Relaxed crystal structures

FeTe3O7Cl (P21/c), relaxed in r2SCAN+U+rVV10:
{"group": "P2_1/c", "cell": {"a": 10.734, "b": 7.35, "c": 10.841, "beta": 110.93}, "sites": [["Fe", "4e", 0.1182, 0.13, 0.0902], ["Te", "4e", 0.1019, 0.0059, 0.767], ["Te", "4e", 0.2441, 0.0258, 0.4362], ["Te", "4e", 0.3839, 0.602, 0.5836], ["Cl", "4e", 0.4924, 0.2164, 0.6212], ["O", "4e", 0.0426, 0.0051, 0.9126], ["O", "4e", 0.0913, 0.6096, 0.8348], ["O", "4e", 0.1352, 0.2404, 0.2651], ["O", "4e", 0.1509, 0.1404, 0.5316], ["O", "4e", 0.2748, 0.5016, 0.6673], ["O", "4e", 0.2895, 0.5074, 0.412], ["O", "4e", 0.2906, 0.6703, 0.0678]]}

LaFeO3 (Pnma), relaxed in r2SCAN+U+rVV10:
{"group": "Pbnm", "cell": {"a": 5.546, "b": 5.563, "c": 7.844}, "sites": [["La", "4c", 0.9933, 0.0309, 0.25], ["Fe", "4b", 0, 0.5, 0], ["O", "4c", 0.076, 0.4852, 0.25], ["O", "8d", 0.7171, 0.2836, 0.0405]]}

Sr3Fe2O5Br2 (I4/mmm), relaxed in HSE06+D3:
{"group": "I4/mmm", "cell": {"a": 3.929, "c": 24.881}, "sites": [["Sr", "2a", 0, 0, 0], ["Sr", "4e", 0, 0, 0.1475], ["Fe", "4e", 0, 0, 0.4253], ["O", "2b", 0, 0, 0.5], ["O", "8g", 0, 0.5, 0.0847], ["Br", "4e", 0, 0, 0.2983]]}
